Relaxed structures from a DFT study of the reaction N-H* + MgCp2 → N-Mg(C5H5)* + CpH (first ligand exchange) on AlN(10-10), with one NH2 on each top Al and one H on each top N

They can include metastable forms and reference structures, such as a clean host or a free molecule. Learned potentials proposed many of the starting structures, and made any amorphous part.

A slab (Al48C10H46MgN60), relaxed in r2SCAN+rVV10 with the first 72 atoms held:
165
Lattice="10.556 0 0 -4.6852 8.7729 0 0 0 32.5" pbc="T T F"
H 1.182 0.505 6
H 3.919 1.971 6
H 6.657 3.428 6
H -1.161 4.895 6
H 1.577 6.352 6
H 4.315 7.818 6
H 2.739 0.37 6.476
H 5.476 1.83 6.475
H 8.215 3.294 6.476
H 0.396 4.754 6.476
H 3.135 6.218 6.476
H 5.872 7.679 6.476
N 1.778 0.233 6.77
N 4.515 1.695 6.77
N 7.253 3.156 6.771
N -0.566 4.62 6.77
N 2.173 6.081 6.771
N 4.91 7.544 6.77
H 8.093 1.277 7.665
H 0.274 2.738 7.665
H 3.012 4.201 7.665
H 5.75 5.662 7.665
H -2.068 7.125 7.665
H 0.67 8.586 7.665
Al 1.391 0.721 8.49
Al 4.128 2.183 8.49
Al 6.866 3.645 8.49
Al -0.952 5.107 8.49
Al 1.786 6.569 8.49
Al 4.524 8.031 8.49
N 8.298 0.921 8.607
N 0.48 2.384 8.607
N 3.218 3.846 8.607
N 5.956 5.308 8.607
N -1.863 6.77 8.607
N 0.875 8.232 8.607
N 3.023 0.95 9.423
N 5.761 2.412 9.423
N -2.057 3.875 9.423
N 0.681 5.337 9.423
N 3.418 6.799 9.423
N -4.4 8.261 9.423
Al 6.633 0.752 9.457
Al 9.371 2.214 9.457
Al 1.553 3.676 9.457
Al 4.29 5.138 9.457
Al 7.028 6.6 9.457
Al -0.79 8.062 9.457
Al 0.003 0.001 11.213
N 6.924 0.212 11.232
Al 2.741 1.463 11.213
N -0.894 1.674 11.232
Al 5.479 2.925 11.213
N 1.843 3.136 11.232
Al -2.339 4.387 11.213
N 4.581 4.598 11.232
Al 0.398 5.849 11.213
N -3.237 6.06 11.232
Al 3.136 7.311 11.213
N -0.499 7.522 11.232
Al 5.278 0.001 12.131
N 1.648 0.213 12.116
Al 8.016 1.463 12.131
N 4.386 1.676 12.116
Al 0.198 2.925 12.131
N 7.124 3.138 12.116
Al 2.936 4.387 12.131
N -0.694 4.6 12.116
Al 5.673 5.849 12.131
N 2.043 6.062 12.116
Al -2.145 7.311 12.131
N 4.781 7.524 12.116
Al 1.369 0.73 13.903
N 8.293 0.943 13.921
Al 4.108 2.192 13.906
N 0.476 2.406 13.915
Al 6.847 3.659 13.904
N 3.213 3.867 13.917
Al -0.972 5.119 13.909
N 5.953 5.333 13.916
Al 1.762 6.581 13.907
N -1.862 6.793 13.921
Al 4.501 8.043 13.906
N 0.871 8.255 13.923
Al 6.649 0.73 14.825
N 3.016 0.936 14.795
Al -1.168 2.197 14.816
N 5.76 2.405 14.798
Al 1.565 3.657 14.818
N -2.065 3.869 14.808
Al 4.306 5.122 14.812
N 0.672 5.333 14.815
Al -3.508 6.581 14.821
N 3.405 6.795 14.808
Al -0.771 8.037 14.833
N 6.147 8.252 14.802
Al -0.006 0.029 16.574
N 6.923 0.212 16.631
Al 2.719 1.48 16.565
N -0.889 1.682 16.599
Al 5.467 2.956 16.568
N 1.84 3.136 16.597
Al -2.354 4.409 16.588
N 4.592 4.613 16.592
Al 0.386 5.86 16.601
N -3.225 6.068 16.606
Al 3.108 7.324 16.585
N -0.481 7.525 16.636
N 1.657 0.184 17.421
N 4.386 1.671 17.386
N 7.128 3.113 17.438
N -0.69 4.568 17.442
N 4.772 7.52 17.414
Al 5.278 0.029 17.546
Al 8.04 1.451 17.525
Al 2.965 4.34 17.526
Al 5.691 5.851 17.518
N 2.057 6.025 17.45
Al 0.22 2.902 17.553
Al -2.125 7.293 17.569
H 4.147 2.063 18.315
H 1.443 0.561 18.356
H 6.927 3.443 18.392
H -0.907 4.911 18.387
H 1.935 6.29 18.436
H 4.634 7.76 18.397
N 0.609 2.357 19.245
N 3.409 3.706 19.183
N 6.014 5.487 19.249
N 8.375 1.123 19.327
N -1.818 6.78 19.287
H 4.367 3.941 19.433
N 0.769 8.635 19.398
H 9.319 0.78 19.498
H 1.559 2.496 19.569
H 6.966 5.417 19.58
H -0.914 6.806 19.738
H 0.848 7.667 19.739
H 4.575 0.178 19.807
H 8.394 2.037 19.812
H -0.005 2.505 20.037
H 2.859 3.934 20.002
H 5.417 5.629 20.05
H 3.508 6.07 20.048
H -2.505 6.966 20.006
H 0.986 5.112 20.149
Mg 6.986 0.445 20.748
H -2.175 4.364 20.671
C 2.738 6.375 20.738
C 1.42 5.873 20.791
H 5.804 3.575 20.867
C 7.995 3.541 21.263
C 6.653 3.123 21.352
C 2.903 7.292 21.802
C 0.762 6.493 21.877
C 8.766 2.726 22.122
H 3.849 7.703 22.138
H -0.256 6.303 22.191
C 6.587 2.053 22.281
H -0.725 2.814 22.296
C 1.665 7.364 22.501
H 5.677 1.642 22.703
C 7.911 1.806 22.746
H 1.481 7.926 23.406
H 8.191 1.095 23.511

A slab (Al48C10H46MgN60), relaxed in r2SCAN+rVV10 with the first 72 atoms held:
165
Lattice="10.556 0 0 -4.6852 8.7729 0 0 0 32.5" pbc="T T F"
H 1.182 0.505 6
H 3.919 1.971 6
H 6.657 3.428 6
H -1.161 4.895 6
H 1.577 6.352 6
H 4.315 7.818 6
H 2.739 0.37 6.476
H 5.476 1.83 6.475
H 8.215 3.294 6.476
H 0.396 4.754 6.476
H 3.135 6.218 6.476
H 5.872 7.679 6.476
N 1.778 0.233 6.77
N 4.515 1.695 6.77
N 7.253 3.156 6.771
N -0.566 4.62 6.77
N 2.173 6.081 6.771
N 4.91 7.544 6.77
H 8.093 1.277 7.665
H 0.274 2.738 7.665
H 3.012 4.201 7.665
H 5.75 5.662 7.665
H -2.068 7.125 7.665
H 0.67 8.586 7.665
Al 1.391 0.721 8.49
Al 4.128 2.183 8.49
Al 6.866 3.645 8.49
Al -0.952 5.107 8.49
Al 1.786 6.569 8.49
Al 4.524 8.031 8.49
N 8.298 0.921 8.607
N 0.48 2.384 8.607
N 3.218 3.846 8.607
N 5.956 5.308 8.607
N -1.863 6.77 8.607
N 0.875 8.232 8.607
N 3.023 0.95 9.423
N 5.761 2.412 9.423
N -2.057 3.875 9.423
N 0.681 5.337 9.423
N 3.418 6.799 9.423
N -4.4 8.261 9.423
Al 6.633 0.752 9.457
Al 9.371 2.214 9.457
Al 1.553 3.676 9.457
Al 4.29 5.138 9.457
Al 7.028 6.6 9.457
Al -0.79 8.062 9.457
Al 0.003 0.001 11.213
N 6.924 0.212 11.232
Al 2.741 1.463 11.213
N -0.894 1.674 11.232
Al 5.479 2.925 11.213
N 1.843 3.136 11.232
Al -2.339 4.387 11.213
N 4.581 4.598 11.232
Al 0.398 5.849 11.213
N -3.237 6.06 11.232
Al 3.136 7.311 11.213
N -0.499 7.522 11.232
Al 5.278 0.001 12.131
N 1.648 0.213 12.116
Al 8.016 1.463 12.131
N 4.386 1.676 12.116
Al 0.198 2.925 12.131
N 7.124 3.138 12.116
Al 2.936 4.387 12.131
N -0.694 4.6 12.116
Al 5.673 5.849 12.131
N 2.043 6.062 12.116
Al -2.145 7.311 12.131
N 4.781 7.524 12.116
Al 1.369 0.73 13.903
N 8.293 0.943 13.922
Al 4.109 2.192 13.906
N 0.476 2.406 13.915
Al 6.847 3.659 13.903
N 3.214 3.868 13.918
Al -0.972 5.119 13.91
N 5.953 5.333 13.916
Al 1.762 6.58 13.907
N -1.862 6.792 13.921
Al 4.501 8.042 13.906
N 0.871 8.255 13.924
Al 6.649 0.73 14.824
N 3.015 0.936 14.795
Al -1.168 2.197 14.815
N 5.761 2.406 14.8
Al 1.565 3.657 14.818
N -2.067 3.868 14.808
Al 4.306 5.122 14.814
N 0.673 5.333 14.814
Al -3.508 6.58 14.821
N 3.405 6.795 14.809
Al -0.772 8.037 14.833
N 6.147 8.251 14.802
Al -0.004 0.029 16.573
N 6.922 0.212 16.631
Al 2.719 1.479 16.566
N -0.889 1.682 16.598
Al 5.464 2.958 16.569
N 1.84 3.135 16.597
Al -2.35 4.409 16.589
N 4.594 4.615 16.597
Al 0.384 5.86 16.601
N -3.225 6.065 16.606
Al 3.107 7.323 16.586
N -0.482 7.526 16.634
N 1.659 0.183 17.419
N 4.386 1.673 17.387
N 7.127 3.114 17.441
N -0.687 4.565 17.439
N 4.771 7.523 17.415
Al 5.275 0.029 17.542
Al 8.042 1.448 17.519
Al 2.963 4.34 17.527
Al 5.694 5.859 17.522
N 2.056 6.026 17.452
Al 0.22 2.903 17.555
Al -2.125 7.289 17.571
H 4.148 2.072 18.315
H 1.443 0.547 18.358
H 6.944 3.401 18.409
H -0.911 4.945 18.372
H 1.931 6.289 18.438
H 4.634 7.771 18.396
N 0.598 2.347 19.247
N 3.397 3.702 19.186
N 8.367 1.123 19.325
N 5.969 5.586 19.278
N -1.803 6.738 19.269
N 0.758 8.628 19.394
H 9.313 0.788 19.496
H 4.327 4.016 19.457
H 1.549 2.46 19.574
H 6.801 5.178 19.672
H 0.825 7.661 19.74
H 4.574 0.194 19.806
H 8.384 2.038 19.807
H -0.961 6.908 19.798
H -2.576 6.718 19.92
H -0.013 2.514 20.037
H 2.811 3.896 19.989
H 5.369 5.848 20.046
H 3.47 6.023 20.069
H 0.933 5.142 20.198
H -2.191 4.409 20.644
Mg 6.979 0.432 20.74
H 5.774 3.609 20.84
C 1.39 5.895 20.832
C 2.717 6.365 20.761
C 7.972 3.583 21.228
C 6.631 3.158 21.313
C 2.916 7.295 21.808
C 0.755 6.549 21.911
C 8.745 2.766 22.084
H 3.872 7.693 22.13
C 6.569 2.082 22.234
H -0.266 6.392 22.234
H -0.747 2.86 22.259
C 1.684 7.408 22.515
H 5.66 1.665 22.652
C 7.894 1.84 22.701
H 1.521 7.99 23.411
H 8.175 1.126 23.463

A slab (Al48C10H46MgN60), relaxed in r2SCAN+rVV10 with the first 72 atoms held:
165
Lattice="10.556 0 0 -4.6852 8.7729 0 0 0 32.5" pbc="T T F"
H 1.182 0.505 6
H 3.919 1.971 6
H 6.657 3.428 6
H -1.161 4.895 6
H 1.577 6.352 6
H 4.315 7.818 6
H 2.739 0.37 6.476
H 5.476 1.83 6.475
H 8.215 3.294 6.476
H 0.396 4.754 6.476
H 3.135 6.218 6.476
H 5.872 7.679 6.476
N 1.778 0.233 6.77
N 4.515 1.695 6.77
N 7.253 3.156 6.771
N -0.566 4.62 6.77
N 2.173 6.081 6.771
N 4.91 7.544 6.77
H 8.093 1.277 7.665
H 0.274 2.738 7.665
H 3.012 4.201 7.665
H 5.75 5.662 7.665
H -2.068 7.125 7.665
H 0.67 8.586 7.665
Al 1.391 0.721 8.49
Al 4.128 2.183 8.49
Al 6.866 3.645 8.49
Al -0.952 5.107 8.49
Al 1.786 6.569 8.49
Al 4.524 8.031 8.49
N 8.298 0.921 8.607
N 0.48 2.384 8.607
N 3.218 3.846 8.607
N 5.956 5.308 8.607
N -1.863 6.77 8.607
N 0.875 8.232 8.607
N 3.023 0.95 9.423
N 5.761 2.412 9.423
N -2.057 3.875 9.423
N 0.681 5.337 9.423
N 3.418 6.799 9.423
N -4.4 8.261 9.423
Al 6.633 0.752 9.457
Al 9.371 2.214 9.457
Al 1.553 3.676 9.457
Al 4.29 5.138 9.457
Al 7.028 6.6 9.457
Al -0.79 8.062 9.457
Al 0.003 0.001 11.213
N 6.924 0.212 11.232
Al 2.741 1.463 11.213
N -0.894 1.674 11.232
Al 5.479 2.925 11.213
N 1.843 3.136 11.232
Al -2.339 4.387 11.213
N 4.581 4.598 11.232
Al 0.398 5.849 11.213
N -3.237 6.06 11.232
Al 3.136 7.311 11.213
N -0.499 7.522 11.232
Al 5.278 0.001 12.131
N 1.648 0.213 12.116
Al 8.016 1.463 12.131
N 4.386 1.676 12.116
Al 0.198 2.925 12.131
N 7.124 3.138 12.116
Al 2.936 4.387 12.131
N -0.694 4.6 12.116
Al 5.673 5.849 12.131
N 2.043 6.062 12.116
Al -2.145 7.311 12.131
N 4.781 7.524 12.116
Al 1.368 0.73 13.904
N 8.291 0.94 13.921
Al 4.109 2.192 13.906
N 0.474 2.406 13.916
Al 6.844 3.658 13.9
N 3.218 3.87 13.918
Al -0.973 5.118 13.905
N 5.954 5.334 13.918
Al 1.766 6.583 13.906
N -1.863 6.792 13.924
Al 4.502 8.041 13.91
N 0.87 8.255 13.923
Al 6.648 0.727 14.831
N 3.014 0.935 14.798
Al 9.384 2.189 14.817
N 5.76 2.405 14.798
Al 1.569 3.658 14.811
N 8.488 3.865 14.799
Al 4.309 5.126 14.821
N 0.673 5.334 14.805
Al -3.51 6.582 14.824
N 3.405 6.795 14.812
Al -0.77 8.04 14.83
N -4.405 8.254 14.808
Al 10.546 0.015 16.589
N 6.91 0.209 16.632
Al 2.72 1.48 16.568
N -0.893 1.671 16.601
Al 5.46 2.957 16.564
N 1.847 3.134 16.589
Al 8.192 4.409 16.567
N 4.601 4.617 16.604
Al 0.393 5.872 16.582
N -3.227 6.067 16.616
Al 3.116 7.327 16.598
N -0.483 7.531 16.636
N 1.664 0.181 17.446
N 4.378 1.685 17.387
N 7.131 3.111 17.427
N -0.693 4.567 17.385
N 2.048 6.029 17.443
N 4.787 7.499 17.429
Al 8.04 1.424 17.549
Al 0.218 2.907 17.506
Al 2.962 4.351 17.529
Al 5.26 0.035 17.561
Al 5.693 5.85 17.556
Al -2.115 7.288 17.559
H 4.135 2.078 18.315
H 1.47 0.528 18.394
H 6.976 3.375 18.401
H -0.837 4.817 18.362
H 1.907 6.286 18.431
H 4.576 7.911 18.353
N 8.41 0.923 19.244
N 0.532 2.527 19.237
N 3.402 3.768 19.197
N 5.992 5.582 19.334
N -1.752 6.853 19.333
N 0.649 8.697 19.42
H 4.294 4.156 19.498
H -0.986 6.202 19.494
H 1.474 2.46 19.593
H 9.301 1.145 19.667
H -2.59 6.439 19.745
H 5.61 0.841 19.771
H 6.477 4.837 19.812
H 1.351 8.056 19.814
H 7.809 0.497 19.934
H -0.073 2.705 20.025
H 2.771 3.955 19.966
H 5.45 6.074 20.033
H 3.313 6.272 20.079
H 0.973 4.929 20.155
H 0.84 0.287 20.539
C 2.484 6.471 20.745
C 1.254 5.782 20.763
Mg -0.872 8.08 20.867
H 2.782 2.128 21.014
C 1.594 0.244 21.312
C 2.606 1.209 21.55
C 0.467 6.334 21.806
C 2.467 7.439 21.77
H 3.278 8.109 22.028
H -0.443 5.899 22.206
C -2.951 7.994 22.276
H -3.578 7.117 22.368
C 1.235 7.353 22.43
C 3.361 0.777 22.671
H 4.183 1.314 23.122
C -1.87 8.327 23.117
H 0.947 7.918 23.304
H -1.516 7.742 23.954

A slab (Al48C10H46MgN60), relaxed in r2SCAN+rVV10 with the first 72 atoms held:
165
Lattice="10.556 0 0 -4.6852 8.7729 0 0 0 32.5" pbc="T T F"
H 1.182 0.505 6
H 3.92 1.971 6
H 6.657 3.428 6
H -1.161 4.895 6
H 1.577 6.352 6
H 4.315 7.818 6
H 2.739 0.37 6.476
H 5.476 1.83 6.475
H 8.215 3.294 6.476
H 0.396 4.754 6.476
H 3.135 6.218 6.476
H 5.872 7.679 6.476
N 1.778 0.233 6.77
N 4.515 1.695 6.77
N 7.253 3.156 6.77
N -0.566 4.62 6.77
N 2.173 6.081 6.771
N 4.91 7.544 6.77
H 8.093 1.277 7.665
H 0.274 2.738 7.665
H 3.012 4.201 7.665
H 5.75 5.662 7.665
H -2.068 7.125 7.665
H 0.67 8.586 7.665
Al 1.391 0.721 8.49
Al 4.128 2.183 8.49
Al 6.866 3.645 8.49
Al -0.952 5.107 8.49
Al 1.786 6.569 8.49
Al 4.524 8.031 8.49
N 8.298 0.921 8.608
N 0.48 2.384 8.607
N 3.218 3.846 8.607
N 5.956 5.308 8.607
N -1.863 6.77 8.607
N 0.875 8.232 8.607
N 3.023 0.95 9.423
N 5.761 2.412 9.423
N -2.057 3.875 9.423
N 0.681 5.337 9.423
N 3.418 6.799 9.423
N -4.4 8.261 9.423
Al 6.633 0.752 9.457
Al 9.371 2.214 9.457
Al 1.553 3.676 9.457
Al 4.29 5.138 9.457
Al 7.028 6.6 9.457
Al -0.79 8.062 9.457
Al 0.003 0.001 11.213
N 6.924 0.212 11.232
Al 2.741 1.463 11.213
N -0.894 1.674 11.232
Al 5.479 2.925 11.213
N 1.844 3.136 11.232
Al -2.339 4.387 11.213
N 4.581 4.598 11.232
Al 0.398 5.849 11.213
N -3.237 6.06 11.232
Al 3.136 7.311 11.213
N -0.499 7.522 11.232
Al 5.278 0.001 12.131
N 1.648 0.214 12.116
Al 8.016 1.463 12.131
N 4.386 1.676 12.116
Al 0.198 2.925 12.131
N 7.124 3.138 12.116
Al 2.936 4.387 12.131
N -0.694 4.6 12.116
Al 5.673 5.849 12.131
N 2.043 6.062 12.116
Al -2.145 7.311 12.131
N 4.781 7.524 12.116
Al 1.369 0.732 13.906
N 8.294 0.944 13.919
Al 4.107 2.194 13.906
N 0.477 2.407 13.92
Al 6.844 3.656 13.905
N 3.215 3.869 13.92
Al -0.973 5.118 13.905
N 5.952 5.33 13.92
Al 1.764 6.58 13.906
N -1.865 6.793 13.92
Al 4.501 8.042 13.905
N 0.872 8.255 13.92
Al 6.649 0.732 14.823
N 3.015 0.943 14.804
Al -1.168 2.193 14.82
N 5.752 2.405 14.805
Al 1.57 3.656 14.823
N -2.065 3.866 14.803
Al 4.307 5.119 14.823
N 0.673 5.33 14.805
Al -3.511 6.58 14.82
N 3.41 6.792 14.807
Al -0.773 8.043 14.823
N 6.147 8.253 14.804
Al 10.543 0.02 16.578
N 6.931 0.219 16.613
Al 2.723 1.483 16.579
N -0.888 1.679 16.609
Al 5.459 2.947 16.579
N 1.851 3.144 16.613
Al 8.201 4.407 16.576
N 4.588 4.607 16.613
Al 0.38 5.869 16.581
N -3.227 6.067 16.608
Al 3.118 7.332 16.582
N -0.49 7.53 16.613
N 1.651 0.189 17.424
N 4.388 1.655 17.43
N 7.125 3.117 17.427
N -0.69 4.573 17.428
N 2.045 6.041 17.433
N 4.785 7.5 17.434
Al 8.037 1.455 17.54
Al 0.218 2.909 17.545
Al 2.955 4.377 17.547
Al 5.699 5.837 17.545
Al -2.126 7.301 17.542
Al 0.611 8.764 17.546
H 1.443 0.548 18.365
H 4.182 2.015 18.371
H 6.92 3.462 18.372
H -0.909 4.943 18.363
H 1.835 6.396 18.375
H 4.586 7.857 18.377
N 8.401 0.975 19.266
N 0.611 2.397 19.255
N 3.343 3.892 19.268
N 6.09 5.348 19.264
N -1.725 6.807 19.253
N 0.995 8.278 19.271
H 7.068 5.405 19.526
H 9.365 1.05 19.573
H 1.565 2.558 19.562
H 4.298 4.081 19.56
H -0.776 6.983 19.565
H 1.954 8.452 19.561
H 7.821 1.299 20.028
H -0.001 2.619 20.028
H 2.736 4.16 20.033
H 5.563 5.713 20.046
H -2.348 6.984 20.029
H 0.395 8.561 20.036
H 3.584 6.831 20.442
H 0.104 4.964 20.559
C 3.653 6.802 21.52
C 0.152 4.96 21.638
H 4.616 4.827 21.936
H 1.214 3.048 22.096
H 2.755 8.756 22.11
H -0.892 6.855 22.184
C 4.191 5.749 22.306
C 0.735 3.95 22.448
C 3.202 7.818 22.401
C -0.372 5.961 22.495
Mg 1.929 5.917 22.782
C 4.073 6.117 23.67
C 3.46 7.393 23.729
C 0.57 4.328 23.805
C -0.114 5.57 23.834
H 4.403 5.531 24.515
H 3.243 7.953 24.627
H 0.896 3.762 24.664
H -0.405 6.113 24.721

A slab (Al48C5H40MgN60), relaxed in r2SCAN+rVV10 with the first 72 atoms held:
154
Lattice="10.556 0 0 -4.6852 8.7729 0 0 0 32.5" pbc="T T F"
H 1.182 0.505 6
H 3.919 1.971 6
H 6.657 3.428 6
H -1.161 4.895 6
H 1.577 6.352 6
H 4.315 7.818 6
H 2.739 0.37 6.476
H 5.476 1.83 6.475
H 8.215 3.294 6.476
H 0.396 4.754 6.476
H 3.135 6.218 6.476
H 5.872 7.679 6.476
N 1.778 0.233 6.77
N 4.515 1.695 6.77
N 7.253 3.156 6.771
N -0.566 4.62 6.77
N 2.173 6.081 6.771
N 4.91 7.544 6.77
H 8.093 1.277 7.665
H 0.274 2.738 7.665
H 3.012 4.201 7.665
H 5.75 5.662 7.665
H -2.068 7.125 7.665
H 0.67 8.586 7.665
Al 1.391 0.721 8.49
Al 4.128 2.183 8.49
Al 6.866 3.645 8.49
Al -0.952 5.107 8.49
Al 1.786 6.569 8.49
Al 4.524 8.031 8.49
N 8.298 0.921 8.607
N 0.48 2.384 8.607
N 3.218 3.846 8.607
N 5.956 5.308 8.607
N -1.863 6.77 8.607
N 0.875 8.232 8.607
N 3.023 0.95 9.423
N 5.761 2.412 9.423
N -2.057 3.875 9.423
N 0.681 5.337 9.423
N 3.418 6.799 9.423
N -4.4 8.261 9.423
Al 6.633 0.752 9.457
Al 9.371 2.214 9.457
Al 1.553 3.676 9.457
Al 4.29 5.138 9.457
Al 7.028 6.6 9.457
Al -0.79 8.062 9.457
Al 0.003 0.001 11.213
N 6.924 0.212 11.232
Al 2.741 1.463 11.213
N -0.894 1.674 11.232
Al 5.479 2.925 11.213
N 1.843 3.136 11.232
Al -2.339 4.387 11.213
N 4.581 4.598 11.232
Al 0.398 5.849 11.213
N -3.237 6.06 11.232
Al 3.136 7.311 11.213
N -0.499 7.522 11.232
Al 5.278 0.001 12.131
N 1.648 0.213 12.116
Al 8.016 1.463 12.131
N 4.386 1.676 12.116
Al 0.198 2.925 12.131
N 7.124 3.138 12.116
Al 2.936 4.387 12.131
N -0.694 4.6 12.116
Al 5.673 5.849 12.131
N 2.043 6.062 12.116
Al -2.145 7.311 12.131
N 4.781 7.524 12.116
Al 1.373 0.731 13.906
N 8.295 0.948 13.919
Al 4.107 2.194 13.906
N 0.479 2.404 13.92
Al 6.843 3.655 13.906
N 3.214 3.868 13.922
Al -0.974 5.119 13.905
N 5.953 5.329 13.919
Al 1.766 6.576 13.909
N -1.868 6.794 13.919
Al 4.501 8.045 13.903
N 0.872 8.254 13.921
Al 6.651 0.731 14.82
N 3.02 0.941 14.812
Al -1.168 2.196 14.818
N 5.75 2.404 14.81
Al 1.566 3.658 14.822
N 8.489 3.867 14.805
Al 4.306 5.126 14.818
N 0.664 5.325 14.799
Al -3.512 6.58 14.819
N 3.416 6.799 14.795
Al -0.771 8.037 14.823
N -4.406 8.254 14.801
Al 10.533 0.02 16.568
N 6.933 0.228 16.608
Al 2.733 1.476 16.586
N -0.885 1.684 16.609
Al 5.461 2.945 16.584
N 1.857 3.129 16.618
Al -2.35 4.411 16.577
N 4.593 4.604 16.609
Al 0.421 5.873 16.594
N -3.23 6.067 16.61
Al 3.086 7.307 16.587
N -0.498 7.524 16.615
N 1.644 0.189 17.423
N 7.126 3.124 17.43
N -0.686 4.574 17.436
N 2.034 6.063 17.426
N 4.777 7.505 17.424
Al 8.036 1.46 17.53
N 4.402 1.637 17.457
Al 0.224 2.911 17.544
Al 2.922 4.441 17.478
Al 5.691 5.842 17.535
Al -2.124 7.297 17.538
Al 0.63 8.721 17.535
H 1.438 0.492 18.378
H 4.239 1.974 18.41
H 6.925 3.465 18.377
H -0.899 4.923 18.378
H 4.589 7.859 18.369
N 8.378 0.994 19.271
N 0.544 2.445 19.286
N 3.188 4.327 19.316
N 6.025 5.358 19.272
N -1.821 6.861 19.279
N 1.085 8.236 19.273
H 9.355 1.089 19.535
Mg 1.975 6.284 19.523
H 1.947 8.718 19.54
H 4.152 4.282 19.634
H 6.997 5.434 19.556
H 1.457 2.23 19.659
H -0.919 6.882 19.737
H 2.632 3.739 19.92
H 7.846 1.373 20.046
H 5.475 5.728 20.037
H -2.502 7.076 19.995
H -0.028 2.775 20.051
H 0.452 8.383 20.055
H 1.124 4.514 21.452
C 1.217 5.582 21.609
H 3.441 5.865 21.787
C 2.449 6.299 21.808
H -0.885 6.19 21.982
C 0.165 6.448 21.981
C 2.116 7.584 22.28
C 0.718 7.672 22.386
H 2.825 8.365 22.519
H 0.163 8.54 22.716

A slab (Al48C5H40MgN60), relaxed in r2SCAN+rVV10 with the first 72 atoms held:
154
Lattice="10.556 0 0 -4.6852 8.7729 0 0 0 32.5" pbc="T T F"
H 1.182 0.505 6
H 3.919 1.971 6
H 6.657 3.428 6
H -1.161 4.895 6
H 1.577 6.352 6
H 4.315 7.818 6
H 2.739 0.37 6.476
H 5.476 1.83 6.475
H 8.215 3.294 6.476
H 0.396 4.754 6.476
H 3.135 6.218 6.476
H 5.872 7.679 6.476
N 1.778 0.233 6.77
N 4.515 1.695 6.77
N 7.253 3.156 6.771
N -0.566 4.62 6.77
N 2.173 6.081 6.771
N 4.91 7.544 6.77
H 8.093 1.277 7.665
H 0.274 2.738 7.665
H 3.012 4.201 7.665
H 5.75 5.662 7.665
H -2.068 7.125 7.665
H 0.67 8.586 7.665
Al 1.391 0.721 8.49
Al 4.128 2.183 8.49
Al 6.866 3.645 8.49
Al -0.952 5.107 8.49
Al 1.786 6.569 8.49
Al 4.524 8.031 8.49
N 8.298 0.921 8.607
N 0.48 2.384 8.607
N 3.218 3.846 8.607
N 5.956 5.308 8.607
N -1.863 6.77 8.607
N 0.875 8.232 8.607
N 3.023 0.95 9.423
N 5.761 2.412 9.423
N -2.057 3.875 9.423
N 0.681 5.337 9.423
N 3.418 6.799 9.423
N -4.4 8.261 9.423
Al 6.633 0.752 9.457
Al 9.371 2.214 9.457
Al 1.553 3.676 9.457
Al 4.29 5.138 9.457
Al 7.028 6.6 9.457
Al -0.79 8.062 9.457
Al 0.003 0.001 11.213
N 6.924 0.212 11.232
Al 2.741 1.463 11.213
N -0.894 1.674 11.232
Al 5.479 2.925 11.213
N 1.843 3.136 11.232
Al -2.339 4.387 11.213
N 4.581 4.598 11.232
Al 0.398 5.849 11.213
N -3.237 6.06 11.232
Al 3.136 7.311 11.213
N -0.499 7.522 11.232
Al 5.278 0.001 12.131
N 1.648 0.213 12.116
Al 8.016 1.463 12.131
N 4.386 1.676 12.116
Al 0.198 2.925 12.131
N 7.124 3.138 12.116
Al 2.936 4.387 12.131
N -0.694 4.6 12.116
Al 5.673 5.849 12.131
N 2.043 6.062 12.116
Al -2.145 7.311 12.131
N 4.781 7.524 12.116
Al 1.369 0.732 13.905
N 8.296 0.943 13.919
Al 4.109 2.189 13.909
N 0.475 2.407 13.92
Al 6.844 3.658 13.903
N 3.215 3.867 13.921
Al -0.97 5.117 13.907
N 5.952 5.334 13.917
Al 1.764 6.581 13.907
N -1.863 6.79 13.919
Al 4.5 8.041 13.906
N 0.872 8.255 13.922
Al 6.649 0.739 14.82
N 3.007 0.939 14.799
Al -1.169 2.193 14.819
N 5.76 2.412 14.796
Al 1.572 3.65 14.823
N -2.064 3.866 14.802
Al 4.308 5.117 14.82
N 0.678 5.327 14.812
Al -3.511 6.582 14.815
N 3.407 6.79 14.81
Al -0.777 8.044 14.821
N 6.146 8.253 14.803
Al -0.007 0.025 16.574
N 6.934 0.217 16.612
Al 2.762 1.487 16.594
N -0.887 1.681 16.612
Al 5.429 2.92 16.587
N 1.845 3.139 16.616
Al 8.195 4.405 16.571
N 4.592 4.614 16.608
Al 0.389 5.859 16.588
N -3.229 6.066 16.603
Al 3.117 7.331 16.584
N -0.488 7.513 16.615
N 1.657 0.185 17.428
N 4.375 1.679 17.426
N 7.118 3.119 17.429
N -0.696 4.572 17.428
N 4.783 7.511 17.427
Al 5.258 0.05 17.476
Al 8.036 1.453 17.541
Al 0.217 2.913 17.542
Al 2.975 4.335 17.535
Al 5.695 5.85 17.525
N 2.06 6.022 17.459
Al -2.123 7.291 17.539
H 1.446 0.527 18.373
H 6.949 3.451 18.383
H -0.915 4.918 18.37
H 1.888 6.366 18.408
H 4.581 7.866 18.369
N 8.399 0.981 19.271
N 0.572 2.453 19.275
N 3.435 3.856 19.284
N 5.994 5.417 19.287
N -1.778 6.763 19.259
N 0.862 8.721 19.302
Mg 4.391 1.866 19.526
H 4.304 4.352 19.522
H 9.369 1.07 19.555
H 1.513 2.505 19.637
H 6.969 5.38 19.569
H -0.836 6.861 19.614
H 1.832 8.714 19.601
H -0.053 2.692 20.033
H 2.781 4.08 20.027
H 5.52 5.944 20.013
H -2.388 7.051 20.014
H 0.341 8.273 20.048
H 7.834 1.276 20.059
H 2.532 2.062 21.56
C 3.506 1.598 21.659
H 4.896 3.369 21.742
C 4.758 2.296 21.791
C 3.732 0.257 22.049
H -1.709 8.258 22.103
C 5.713 1.363 22.239
C 5.082 0.118 22.4
H 6.751 1.582 22.452
H 0.876 7.977 22.726
